Relaxed structures from a DFT study of P substituting for Ti at the (011) twin boundary in C54 TiSi2

They can include metastable forms and reference structures, such as a clean host or a free molecule. Learned potentials proposed many of the starting structures, and made any amorphous part.

A periodic cell (PSi64Ti31), relaxed in r2SCAN:
96
Lattice="9.5577 0 0 4.7789 8.228 8.5215 4.7789 -8.228 8.5215" pbc="T T T"
Si 3.596 -0.671 2.018
Si 8.384 -0.667 2.019
Si 1.202 0.775 2.012
Si 5.985 0.777 2.009
Ti 4.799 0.049 4.133
Si 2.404 1.394 4.114
Si 7.188 1.387 4.128
Si 4.791 2.827 4.114
Si 9.565 2.835 4.128
Ti 7.17 -4.026 4.175
Si 9.58 -2.755 4.162
Si 4.791 -2.728 4.152
Si 2.398 -1.276 4.153
Si 7.194 -1.269 4.152
Ti 9.581 0.07 4.154
Si 3.582 0.787 6.231
Ti 6.002 2.126 6.225
Ti 10.753 2.089 6.228
Si 3.614 3.436 6.23
Si 3.591 -4.779 6.291
Si 8.396 -4.797 6.275
Si 5.987 -3.347 6.295
Si 10.755 -3.348 6.286
Ti 3.593 -2.006 6.278
Ti 8.374 -2.014 6.28
Si 5.995 -0.677 6.262
Si 10.769 -0.678 6.279
Si 8.366 0.779 6.272
Si 8.389 3.44 6.269
Si 5.986 4.898 6.278
Si 10.759 4.896 6.264
Si 4.923 1.217 8.243
Si 11.834 2.995 8.25
Si 4.798 -6.832 8.407
Si 9.567 -6.841 8.401
Si 7.185 -5.395 8.402
Si 11.956 -5.403 8.408
Ti 4.79 -4.065 8.41
Ti 9.573 -4.058 8.419
Si 7.186 -2.739 8.414
Si 11.958 -2.737 8.405
Si 4.792 -1.305 8.414
Si 9.578 -1.285 8.416
Ti 7.184 0.049 8.423
Ti 11.986 0.08 8.415
Si 9.584 1.388 8.395
Si 7.175 2.831 8.39
Ti 4.773 4.147 8.41
Ti 9.573 4.171 8.424
Si 7.177 5.506 8.413
Si 11.96 5.527 8.409
Si 4.796 6.957 8.404
Si 9.568 6.957 8.415
P 13.181 2.129 9.776
Ti 8.376 -6.123 10.524
Ti 13.156 -6.121 10.529
Si 5.99 -4.786 10.529
Si 10.773 -4.785 10.532
Si 8.379 -3.342 10.54
Si 13.148 -3.339 10.542
Ti 5.985 -2.024 10.546
Ti 10.776 -2.024 10.547
Ti 8.374 2.107 10.545
Si 6.072 3.533 10.54
Ti 5.975 6.235 10.545
Ti 10.767 6.236 10.546
Si 13.149 -0.806 10.576
Si 8.395 -0.692 10.557
Si 6.107 0.682 10.616
Si 10.693 0.686 10.55
Si 10.648 3.526 10.616
Si 8.362 4.91 10.558
Si 13.158 5.034 10.573
Si 12.038 1.47 12.604
Si 14.266 2.747 12.61
Ti 7.175 -4.052 12.655
Ti 11.952 -4.073 12.675
Si 9.575 -2.733 12.673
Si 14.337 -2.74 12.673
Si 7.183 -1.282 12.674
Si 11.95 -1.256 12.685
Ti 14.362 0.02 12.699
Ti 9.585 0.062 12.691
Si 7.194 1.4 12.703
Si 9.557 2.814 12.703
Ti 7.164 4.156 12.688
Ti 8.381 -2.005 14.798
Ti 13.159 -2 14.8
Si 10.78 -0.661 14.807
Si 15.547 -0.664 14.816
Si 8.386 0.77 14.815
Si 13.136 0.787 14.796
Ti 10.771 2.105 14.799
Ti 15.539 2.108 14.8
Ti 11.961 0.055 16.941
Ti 16.742 0.064 16.931

A periodic cell (PSi128Ti63), relaxed in r2SCAN with the first 40 atoms held:
192
Lattice="9.5577 5.9227 0 -9.5577 5.9227 0 0 0 23.9105" pbc="T T T"
Ti -0.637 1.711 0
Ti -4.143 4.672 0
Ti 0.637 4.673 0
Ti 5.416 4.672 0
Ti -5.416 7.634 0
Ti -0.637 7.634 0
Ti 4.142 7.634 0
Ti 0.637 10.595 0
Si -3 2.649 1.154
Si 1.779 2.649 1.154
Si -6.558 5.611 1.154
Si -1.779 5.611 1.154
Si 3 5.611 1.154
Si 7.779 5.611 1.154
Si -3 8.572 1.154
Si 1.779 8.572 1.154
Si 0.604 0.649 1.992
Si -5.383 3.61 1.992
Si -0.604 3.61 1.992
Si 4.175 3.611 1.992
Si -4.175 6.572 1.992
Si 0.604 6.572 1.992
Si 5.383 6.572 1.992
Si -0.604 9.533 1.992
Si 0.604 0.649 21.918
Si -5.383 3.61 21.918
Si -0.604 3.61 21.918
Si 4.175 3.611 21.918
Si -4.175 6.572 21.918
Si 0.604 6.572 21.918
Si 5.383 6.572 21.918
Si -0.604 9.533 21.918
Si -3 2.649 22.756
Si 1.779 2.649 22.756
Si -6.558 5.611 22.756
Si -1.779 5.611 22.756
Si 3 5.611 22.756
Si 7.779 5.611 22.756
Si -3 8.572 22.756
Si 1.779 8.572 22.756
Ti -1.779 1.575 3.024
Ti -3.001 4.534 3.023
Ti 1.778 4.535 3.026
Ti 6.557 4.537 3.026
Ti -6.556 7.498 3.024
Ti -1.778 7.498 3.024
Ti 2.999 7.498 3.027
Ti 1.778 10.458 3.025
Si 0.591 2.505 3.972
Si -5.367 5.468 3.973
Si -0.591 5.469 3.974
Si 4.189 5.47 3.975
Si -4.19 8.433 3.975
Si 0.587 8.429 3.976
Si 5.367 8.43 3.978
Si -0.591 11.392 3.972
Si -1.789 3.516 5.013
Si 2.992 3.519 5.017
Si -7.769 6.481 5.012
Si -2.994 6.48 5.014
Si 1.786 6.483 5.021
Si 6.568 6.48 5.018
Si -1.787 9.446 5.017
Si 2.993 9.445 5.017
Ti -0.597 1.482 5.97
Ti -4.183 4.442 5.973
Ti 0.599 4.436 5.962
Ti 5.375 4.444 5.974
Ti -5.376 7.399 5.969
Ti -0.601 7.403 5.979
Ti 4.179 7.403 5.976
Ti 0.597 10.371 5.965
Si -2.991 2.404 6.926
Si 1.786 2.398 6.921
Si -6.571 5.365 6.921
Si -1.79 5.353 6.912
Si 2.991 5.358 6.918
Si 7.768 5.364 6.927
Si -2.995 8.327 6.913
Si 1.786 8.333 6.925
Si 0.588 0.456 7.964
Si -5.372 3.424 7.971
Si -0.587 3.421 7.974
Si 4.188 3.415 7.966
Si -4.194 6.374 7.977
Si 0.602 6.385 7.969
Si 5.373 6.371 7.973
Si -0.583 9.347 7.967
Ti -1.786 1.389 8.924
Ti -2.995 4.342 8.925
Ti 1.776 4.332 8.9
Ti 6.574 4.338 8.931
Ti -6.566 7.312 8.92
Ti -1.798 7.296 8.869
Ti 2.999 7.315 8.921
Ti 1.774 10.271 8.913
Si -0.59 5.232 9.85
Si -4.168 8.246 9.945
Si 0.534 8.22 9.948
Si 5.384 8.213 9.946
Si -0.609 11.194 9.935
Si 0.599 2.311 9.967
Si -5.383 5.271 9.953
Si 4.175 5.264 9.96
Si -1.783 3.261 10.81
Si 2.984 3.275 10.796
Si -7.774 6.231 10.795
Si -3.071 6.224 10.764
Si 1.803 6.197 10.758
Si 6.571 6.21 10.798
Si -1.651 9.149 10.788
Si 2.979 9.195 10.795
Ti -4.142 4.178 11.945
Ti 5.434 4.168 11.95
Ti 4.135 7.171 11.947
Ti -0.633 1.225 11.955
Ti 0.557 4.245 11.988
Ti -5.389 7.189 11.954
Ti 0.629 10.177 11.958
P -0.749 6.573 12.508
Si -1.841 3.207 13.106
Si 2.982 3.271 13.106
Si 1.912 6.133 13.098
Si -7.769 6.234 13.108
Si 6.575 6.207 13.106
Si 2.978 9.189 13.096
Si -1.661 9.271 13.102
Si -3.156 6.169 13.169
Si 0.533 8.223 13.909
Si 0.589 2.293 13.951
Si -5.408 5.242 13.96
Si 4.192 5.254 13.953
Si -4.163 8.25 13.952
Si 5.37 8.2 13.958
Si -0.585 11.225 13.998
Si -0.617 5.035 14.2
Ti -1.761 7.262 14.949
Ti -1.801 1.372 15.003
Ti -3.008 4.305 15.015
Ti 1.768 4.323 15.005
Ti 6.572 4.344 14.98
Ti -6.56 7.307 14.986
Ti 2.972 7.312 14.964
Ti 1.774 10.267 14.994
Si -5.38 3.404 15.944
Si 4.187 3.407 15.943
Si -4.192 6.36 15.935
Si 0.604 6.387 15.945
Si 5.356 6.368 15.941
Si -0.59 9.342 15.922
Si 0.595 0.451 15.965
Si -0.592 3.321 16.033
Si -3.004 2.382 17.006
Si 1.796 2.392 16.995
Si -1.784 5.348 16.999
Si -6.57 5.355 16.991
Si 2.988 5.353 16.992
Si 7.765 5.351 16.988
Si -2.979 8.307 16.969
Si 1.784 8.327 16.982
Ti -4.183 4.438 17.935
Ti 5.375 4.431 17.928
Ti -5.369 7.394 17.936
Ti -0.598 7.395 17.936
Ti 4.174 7.394 17.944
Ti 0.592 10.365 17.942
Ti -0.598 1.459 17.963
Ti 0.601 4.436 17.952
Si -1.789 3.508 18.902
Si 2.996 3.513 18.897
Si -7.766 6.474 18.9
Si -2.99 6.482 18.89
Si 1.785 6.484 18.89
Si 6.559 6.469 18.898
Si -1.79 9.437 18.89
Si 2.992 9.441 18.894
Si 0.595 2.503 19.941
Si -5.365 5.465 19.935
Si -0.591 5.466 19.938
Si 4.191 5.463 19.933
Si -4.188 8.427 19.933
Si 0.586 8.428 19.936
Si 5.367 8.427 19.936
Si -0.591 11.382 19.942
Ti -1.779 1.572 20.885
Ti -3.002 4.533 20.888
Ti 1.78 4.533 20.886
Ti 6.557 4.53 20.888
Ti -6.554 7.496 20.886
Ti -1.778 7.496 20.885
Ti 3.001 7.495 20.882
Ti 1.778 10.455 20.887

A periodic cell (PSi128Ti63), relaxed in r2SCAN with the first 40 atoms held:
192
Lattice="9.5577 5.9227 0 -9.5577 5.9227 0 0 0 23.9105" pbc="T T T"
Ti -0.637 1.711 0
Ti -4.143 4.672 0
Ti 0.637 4.673 0
Ti 5.416 4.672 0
Ti -5.416 7.634 0
Ti -0.637 7.634 0
Ti 4.142 7.634 0
Ti 0.637 10.595 0
Si -3 2.649 1.154
Si 1.779 2.649 1.154
Si -6.558 5.611 1.154
Si -1.779 5.611 1.154
Si 3 5.611 1.154
Si 7.779 5.611 1.154
Si -3 8.572 1.154
Si 1.779 8.572 1.154
Si 0.604 0.649 1.992
Si -5.383 3.61 1.992
Si -0.604 3.61 1.992
Si 4.175 3.611 1.992
Si -4.175 6.572 1.992
Si 0.604 6.572 1.992
Si 5.383 6.572 1.992
Si -0.604 9.533 1.992
Si 0.604 0.649 21.918
Si -5.383 3.61 21.918
Si -0.604 3.61 21.918
Si 4.175 3.611 21.918
Si -4.175 6.572 21.918
Si 0.604 6.572 21.918
Si 5.383 6.572 21.918
Si -0.604 9.533 21.918
Si -3 2.649 22.756
Si 1.779 2.649 22.756
Si -6.558 5.611 22.756
Si -1.779 5.611 22.756
Si 3 5.611 22.756
Si 7.779 5.611 22.756
Si -3 8.572 22.756
Si 1.779 8.572 22.756
Ti -1.774 1.577 3.018
Ti -3 4.538 3.017
Ti 1.784 4.532 3.026
Ti 6.56 4.533 3.025
Ti -6.557 7.495 3.03
Ti -1.777 7.491 3.02
Ti 3.002 7.496 3.031
Ti 1.773 10.457 3.022
Si 0.592 2.506 3.965
Si -5.369 5.466 3.97
Si -0.582 5.465 3.973
Si 4.194 5.458 3.966
Si -4.192 8.417 3.964
Si 0.59 8.419 3.974
Si 5.367 8.447 3.962
Si -0.581 11.388 3.963
Si -1.786 3.529 4.997
Si 2.993 3.512 5.027
Si -7.775 6.483 5.032
Si -2.991 6.464 5.015
Si 1.784 6.476 5.018
Si 6.554 6.508 5.001
Si -1.782 9.419 5.005
Si 2.981 9.456 5.022
Ti 4.173 7.423 5.935
Ti -0.583 1.51 5.966
Ti -4.196 4.432 5.973
Ti 0.592 4.434 5.985
Ti 5.386 4.439 5.977
Ti -5.366 7.384 5.977
Ti -0.594 7.373 5.972
Ti 0.588 10.348 5.995
Si 7.89 5.349 6.729
Si -2.984 8.185 6.842
Si -2.968 2.415 6.894
Si 1.794 2.385 6.933
Si -6.57 5.344 6.935
Si -1.798 5.34 6.942
Si 2.995 5.374 6.922
Si 1.8 8.289 6.931
Si 4.105 3.344 7.897
Si 0.577 0.45 7.986
Si -5.375 3.423 7.995
Si -0.592 3.399 7.992
Si -4.2 6.382 8.017
Si 0.581 6.363 7.999
Si 5.256 6.624 8.008
Si -0.465 9.199 7.976
P 6.45 4.788 8.321
Ti -1.798 1.356 8.927
Ti -3.005 4.332 8.946
Ti 1.799 4.333 8.945
Ti 1.772 10.255 8.947
Ti -6.551 7.304 8.956
Ti -1.78 7.266 8.952
Ti 3.004 7.284 8.959
Si 0.592 2.299 9.982
Si -5.387 5.257 9.993
Si -0.612 5.254 9.991
Si 0.598 8.223 10.02
Si 5.411 8.182 10.019
Si -4.131 8.265 10.014
Si -0.548 11.216 10.048
Si 4.065 5.281 10.121
Si -1.941 9.283 10.698
Si 2.98 3.227 10.838
Si -1.79 3.251 10.827
Si -7.78 6.219 10.83
Si -3.039 6.219 10.825
Si 1.765 6.219 10.838
Si 3 9.184 10.829
Si 6.627 6.12 10.862
Ti -0.638 1.251 12
Ti -4.152 4.183 11.986
Ti 0.619 4.189 11.984
Ti 5.386 4.199 12.029
Ti -5.423 7.145 11.985
Ti -0.663 7.172 11.972
Ti 4.137 7.17 12.012
Ti 0.638 10.107 11.99
Si -1.786 3.266 13.141
Si 2.989 3.252 13.141
Si -7.805 6.226 13.141
Si -3.013 6.222 13.126
Si 1.755 6.223 13.142
Si 6.546 6.253 13.147
Si -1.794 9.193 13.07
Si 2.99 9.193 13.137
Si 0.595 2.305 13.988
Si -5.39 5.263 13.974
Si -0.621 5.27 13.962
Si 4.158 5.264 13.992
Si -4.185 8.213 13.974
Si 0.581 8.217 13.975
Si 5.372 8.233 13.995
Si -0.625 11.179 13.969
Ti -1.78 1.384 15.014
Ti -3.01 4.341 15.008
Ti 1.768 4.34 15.008
Ti 6.55 4.335 14.985
Ti -6.567 7.298 15.002
Ti -1.791 7.306 14.994
Ti 2.989 7.306 14.998
Ti 1.763 10.26 15.005
Si -0.603 9.331 15.947
Si 0.581 0.446 15.952
Si -5.38 3.405 15.96
Si -0.599 3.411 15.959
Si 4.18 3.403 15.956
Si -4.197 6.368 15.956
Si 0.578 6.371 15.951
Si 5.364 6.365 15.959
Si -3.001 2.399 16.997
Si 1.78 2.396 16.996
Si -6.575 5.359 16.994
Si -1.794 5.361 16.994
Si 2.985 5.359 16.995
Si 7.76 5.353 16.993
Si -2.998 8.321 16.99
Si 1.778 8.317 16.994
Ti -0.604 1.473 17.948
Ti -4.189 4.44 17.945
Ti 0.592 4.441 17.944
Ti 5.369 4.438 17.945
Ti -0.603 7.396 17.949
Ti 0.589 10.361 17.941
Ti -5.381 7.396 17.95
Ti 4.176 7.396 17.95
Si -1.79 3.518 18.898
Si 2.988 3.516 18.899
Si -7.776 6.477 18.898
Si -2.996 6.48 18.898
Si 1.783 6.479 18.898
Si 6.561 6.477 18.898
Si -1.792 9.439 18.897
Si 2.987 9.44 18.897
Si 0.588 2.506 19.937
Si -5.373 5.466 19.94
Si -0.594 5.466 19.939
Si 4.185 5.467 19.939
Si -4.191 8.43 19.938
Si 0.588 8.429 19.938
Si 5.367 8.43 19.938
Si -0.593 11.388 19.939
Ti -1.779 1.574 20.886
Ti -3.003 4.533 20.89
Ti 1.776 4.533 20.89
Ti 6.555 4.533 20.89
Ti -6.558 7.497 20.886
Ti -1.779 7.497 20.886
Ti 3 7.497 20.887
Ti 1.776 10.455 20.89

A slab (PSi128Ti63), relaxed in r2SCAN with the first 40 atoms held:
192
Lattice="9.5577 5.9227 0 -9.5577 5.9227 0 0 0 36.36" pbc="T T F"
Si 0.636 0.672 14.702
Si -5.349 3.63 14.705
Si -0.57 3.63 14.705
Si 4.209 3.63 14.705
Si -4.143 6.595 14.702
Si 0.636 6.595 14.702
Si 5.415 6.595 14.702
Si -0.57 9.553 14.705
Si -2.964 2.669 15.547
Si 1.815 2.669 15.547
Si -6.527 5.633 15.548
Si -1.748 5.633 15.548
Si 3.031 5.633 15.548
Si 7.81 5.633 15.548
Si -2.964 8.592 15.547
Si 1.815 8.592 15.547
Ti -0.604 1.732 16.701
Ti -4.108 4.691 16.7
Ti 0.671 4.692 16.7
Ti 5.45 4.691 16.7
Ti -5.383 7.656 16.701
Ti -0.604 7.655 16.701
Ti 4.175 7.655 16.701
Ti 0.671 10.614 16.7
Si -2.963 2.673 17.856
Si 1.816 2.673 17.856
Si -6.526 5.635 17.856
Si -1.747 5.635 17.856
Si 3.032 5.635 17.856
Si 7.811 5.635 17.856
Si -2.963 8.596 17.856
Si 1.816 8.596 17.856
Si 0.637 0.671 18.694
Si -5.348 3.632 18.695
Si -0.569 3.632 18.695
Si 4.21 3.632 18.695
Si -4.142 6.594 18.694
Si 0.637 6.594 18.694
Si 5.416 6.594 18.694
Si -0.569 9.555 18.695
Si -0.215 3.078 6.499
Si 4.564 3.078 6.499
Si -0.214 9.001 6.499
Si 4.564 9.001 6.499
Si -5.431 5.34 6.907
Si -0.652 5.34 6.906
Si 4.127 5.34 6.907
Si -0.652 11.263 6.907
Ti -2.95 4.286 7.747
Ti 1.828 4.286 7.747
Ti 6.607 4.286 7.747
Ti 1.828 10.209 7.747
Ti -1.767 1.413 7.802
Ti -6.546 7.336 7.802
Ti -1.767 7.336 7.802
Ti 3.012 7.336 7.802
Si -8.889 6.335 8.735
Si -4.11 6.335 8.735
Si 0.668 6.335 8.735
Si 5.447 6.335 8.735
Si -5.333 3.397 8.818
Si -0.554 3.397 8.818
Si 4.225 3.397 8.818
Si -0.554 9.32 8.818
Si -2.967 2.441 9.728
Si 1.812 2.441 9.728
Si -6.502 5.354 9.726
Si -1.723 5.354 9.726
Si 3.056 5.354 9.726
Si 7.835 5.354 9.726
Si -2.967 8.363 9.728
Si 1.812 8.364 9.728
Ti -0.564 1.477 10.704
Ti -4.131 4.471 10.729
Ti 0.648 4.471 10.728
Ti 5.427 4.471 10.729
Ti -5.343 7.4 10.704
Ti -0.564 7.4 10.704
Ti 4.215 7.4 10.703
Ti 0.648 10.394 10.728
Si -1.753 3.527 11.686
Si 3.026 3.527 11.686
Si -7.726 6.507 11.669
Si -2.947 6.507 11.669
Si 1.831 6.507 11.669
Si 6.61 6.507 11.668
Si -1.753 9.45 11.686
Si 3.026 9.45 11.686
Si 0.622 2.517 12.719
Si -5.333 5.48 12.723
Si -0.554 5.48 12.723
Si 4.224 5.48 12.723
Si -4.157 8.44 12.719
Si 0.621 8.441 12.719
Si 5.4 8.44 12.719
Si -0.554 11.403 12.723
Ti -1.749 1.593 13.671
Ti -2.965 4.554 13.672
Ti 1.814 4.553 13.672
Ti 6.593 4.554 13.672
Ti -6.528 7.516 13.67
Ti -1.749 7.516 13.67
Ti 3.03 7.516 13.671
Ti 1.814 10.476 13.672
Ti -1.743 1.594 19.728
Ti -2.969 4.555 19.726
Ti 1.813 4.556 19.729
Ti 6.593 4.557 19.731
Ti -6.523 7.517 19.728
Ti -1.745 7.52 19.731
Ti 3.035 7.518 19.727
Ti 1.814 10.48 19.729
Si 0.626 2.524 20.678
Si -5.335 5.49 20.687
Si -0.559 5.488 20.677
Si 4.223 5.491 20.679
Si -4.157 8.449 20.685
Si 5.399 8.449 20.68
Si 0.624 8.453 20.681
Si -0.549 11.412 20.681
Si -1.757 3.533 21.718
Si 3.03 3.536 21.72
Si -7.732 6.497 21.727
Si -2.961 6.494 21.719
Si 1.822 6.497 21.716
Si 6.603 6.507 21.723
Si -1.752 9.473 21.728
Si 3.021 9.466 21.726
Ti -0.557 1.499 22.678
Ti 0.63 4.45 22.662
Ti -4.154 4.458 22.687
Ti 5.412 4.467 22.671
Ti -5.343 7.413 22.685
Ti -0.569 7.423 22.669
Ti 4.217 7.425 22.683
Ti 0.627 10.387 22.694
Si -2.945 2.419 23.639
Si 1.828 2.42 23.633
Si -1.766 5.373 23.627
Si 3.03 5.379 23.623
Si 7.8 5.393 23.642
Si -2.962 8.349 23.625
Si 1.821 8.346 23.629
Si -6.55 5.371 23.653
Si 0.619 6.309 24.591
Si 0.637 0.475 24.703
Si -5.336 3.437 24.698
Si -0.559 3.436 24.673
Si 4.23 3.437 24.665
Si -4.15 6.371 24.67
Si 5.424 6.393 24.669
Si -0.58 9.391 24.69
Ti -2.948 4.331 25.65
Ti 1.839 4.361 25.643
Ti -6.528 7.342 25.631
Ti -1.757 7.314 25.603
Ti 3.043 7.323 25.625
Ti -1.735 1.409 25.655
Ti 6.628 4.363 25.664
Ti 1.793 10.231 25.705
Si 0.631 8.04 26.414
Si 0.649 2.339 26.62
Si -5.392 5.301 26.65
Si -0.588 5.292 26.617
Si 4.242 5.283 26.602
Si -4.146 8.225 26.617
Si 5.444 8.216 26.67
Si -0.465 11.217 26.764
Si -2.959 6.259 27.53
Si 1.859 6.266 27.507
Si 3.051 3.303 27.606
Si -7.777 6.327 27.553
Si 6.652 6.253 27.579
Si -1.878 9.137 27.59
Si 3.19 9.16 27.616
Si -1.727 3.297 27.661
P 0.508 9.521 28.212
Ti -0.555 7.204 28.544
Ti -4.176 4.292 28.574
Ti 0.656 4.321 28.566
Ti 5.394 4.268 28.619
Ti -5.388 7.144 28.598
Ti -0.511 1.288 28.669
Ti 4.238 7.073 28.683
Si -3.059 2.35 29.527
Si -3.046 8.148 29.5
Si 1.874 2.429 29.589
Si 3.055 4.622 29.729
Si -2.495 5.885 29.814
Si 1.749 6.57 29.809
Si 6.869 6.032 29.905
Si -7.481 6.064 29.878

A slab (PSi128Ti63), relaxed in r2SCAN with the first 40 atoms held:
192
Lattice="9.5577 5.9227 0 -9.5577 5.9227 0 0 0 36.36" pbc="T T F"
Si 0.636 0.672 14.702
Si -5.349 3.63 14.705
Si -0.57 3.63 14.705
Si 4.209 3.63 14.705
Si -4.143 6.595 14.702
Si 0.636 6.595 14.702
Si 5.415 6.595 14.702
Si -0.57 9.553 14.705
Si -2.964 2.669 15.547
Si 1.815 2.669 15.547
Si -6.527 5.633 15.548
Si -1.748 5.633 15.548
Si 3.031 5.633 15.548
Si 7.81 5.633 15.548
Si -2.964 8.592 15.547
Si 1.815 8.592 15.547
Ti -0.604 1.732 16.701
Ti -4.108 4.691 16.7
Ti 0.671 4.692 16.7
Ti 5.45 4.691 16.7
Ti -5.383 7.656 16.701
Ti -0.604 7.655 16.701
Ti 4.175 7.655 16.701
Ti 0.671 10.614 16.7
Si -2.963 2.673 17.856
Si 1.816 2.673 17.856
Si -6.526 5.635 17.856
Si -1.747 5.635 17.856
Si 3.032 5.635 17.856
Si 7.811 5.635 17.856
Si -2.963 8.596 17.856
Si 1.816 8.596 17.856
Si 0.637 0.671 18.694
Si -5.348 3.632 18.695
Si -0.569 3.632 18.695
Si 4.21 3.632 18.695
Si -4.142 6.594 18.694
Si 0.637 6.594 18.694
Si 5.416 6.594 18.694
Si -0.569 9.555 18.695
P 0.798 10.323 5.367
Si -0.716 9.047 6.424
Si -4.903 3.041 6.516
Si -0.124 3.015 6.526
Si 4.543 3.095 6.492
Si -0.638 11.429 6.676
Si -5.409 5.316 6.918
Si -0.597 5.305 6.904
Si 4.159 5.346 6.891
Ti 1.862 4.284 7.743
Ti 6.649 4.326 7.71
Ti 1.812 10.23 7.666
Ti -1.79 1.44 7.828
Ti -2.928 4.302 7.76
Ti -6.541 7.33 7.791
Ti -1.737 7.279 7.847
Ti 3.059 7.322 7.817
Si 0.632 0.41 8.7
Si -4.11 6.334 8.739
Si 0.695 6.332 8.736
Si -5.322 3.412 8.812
Si -0.542 3.403 8.822
Si 4.239 3.393 8.814
Si 5.452 6.322 8.761
Si -0.537 9.334 8.799
Si 1.814 2.431 9.719
Si -2.97 2.455 9.748
Si 3.066 5.348 9.735
Si -6.517 5.36 9.71
Si 7.819 5.351 9.735
Si -2.964 8.374 9.715
Si 1.815 8.373 9.696
Si -1.718 5.343 9.76
Ti -0.561 1.477 10.699
Ti -4.132 4.478 10.738
Ti 0.657 4.465 10.74
Ti 5.427 4.462 10.739
Ti -5.34 7.398 10.704
Ti -0.557 7.407 10.693
Ti 4.214 7.407 10.706
Ti 0.645 10.394 10.726
Si -1.747 3.525 11.693
Si 3.028 3.523 11.685
Si -7.725 6.505 11.668
Si -2.945 6.51 11.674
Si 1.834 6.509 11.664
Si 6.615 6.501 11.666
Si -1.751 9.453 11.682
Si 3.023 9.459 11.675
Si 0.625 2.512 12.719
Si -5.337 5.481 12.724
Si -0.553 5.484 12.722
Si 4.22 5.479 12.725
Si -4.156 8.44 12.721
Si 0.621 8.442 12.715
Si 5.402 8.442 12.72
Si -0.554 11.405 12.719
Ti -1.749 1.592 13.67
Ti -2.965 4.554 13.674
Ti 1.814 4.553 13.671
Ti 6.593 4.554 13.671
Ti -6.527 7.516 13.672
Ti -1.748 7.516 13.673
Ti 3.029 7.517 13.668
Ti 1.814 10.477 13.669
Ti -1.744 1.593 19.729
Ti -2.967 4.556 19.728
Ti 1.812 4.554 19.725
Ti 6.593 4.557 19.73
Ti -6.524 7.52 19.728
Ti -1.744 7.518 19.729
Ti 3.033 7.517 19.727
Ti 1.813 10.477 19.726
Si 0.623 2.53 20.683
Si -5.336 5.493 20.681
Si -0.556 5.485 20.68
Si 4.223 5.488 20.68
Si 5.401 8.449 20.68
Si -4.156 8.454 20.68
Si 0.622 8.451 20.686
Si -0.552 11.406 20.684
Si -1.758 3.538 21.724
Si 3.017 3.541 21.725
Si -7.74 6.499 21.718
Si -2.957 6.502 21.723
Si 1.819 6.491 21.718
Si 6.599 6.498 21.723
Si -1.756 9.468 21.735
Si 3.024 9.458 21.718
Ti -0.566 1.501 22.676
Ti -4.148 4.459 22.674
Ti 0.623 4.456 22.681
Ti 5.403 4.462 22.682
Ti -5.34 7.429 22.674
Ti -0.567 7.418 22.682
Ti 4.214 7.418 22.677
Ti 0.626 10.387 22.7
Si -2.953 2.419 23.638
Si 1.82 2.414 23.632
Si -6.53 5.402 23.619
Si -1.758 5.375 23.641
Si 3.014 5.38 23.639
Si 7.795 5.389 23.649
Si -2.962 8.346 23.638
Si 1.821 8.335 23.618
Si 0.609 0.47 24.686
Si -5.335 3.439 24.673
Si -0.562 3.423 24.688
Si 4.218 3.435 24.69
Si -4.148 6.384 24.658
Si 0.627 6.381 24.678
Si 5.408 6.388 24.674
Si -0.572 9.383 24.714
Ti -1.747 1.394 25.648
Ti -6.544 7.334 25.639
Ti -1.747 7.325 25.618
Ti 3.029 7.335 25.619
Ti 1.833 10.261 25.562
Ti -2.959 4.339 25.652
Ti 1.817 4.332 25.653
Ti 6.602 4.355 25.669
Si -5.38 5.33 26.604
Si -0.571 5.301 26.64
Si 4.192 5.311 26.642
Si -4.117 8.229 26.636
Si 0.647 8.222 26.614
Si 5.432 8.219 26.64
Si 0.663 2.274 26.66
Si -0.491 11.183 26.717
Si -7.804 6.153 27.549
Si -2.952 6.254 27.523
Si 1.839 6.254 27.525
Si 3.087 9.248 27.543
Si -1.726 3.279 27.634
Si 3.042 3.268 27.631
Si 6.612 6.254 27.559
Si -1.741 9.198 27.615
Ti -4.195 4.308 28.533
Ti -0.594 1.224 28.64
Ti 0.644 4.268 28.572
Ti 5.385 4.259 28.558
Ti -5.368 7.128 28.591
Ti -0.593 7.128 28.617
Ti 4.159 7.193 28.619
Si 1.53 8.434 29.169
Si 1.747 2.228 29.461
Si -3.094 2.341 29.453
Si -3.029 8.218 29.477
Si -2.628 5.94 29.847
Si -7.42 5.891 29.851
Si 6.753 6.027 29.9
Si 1.944 6.179 29.859
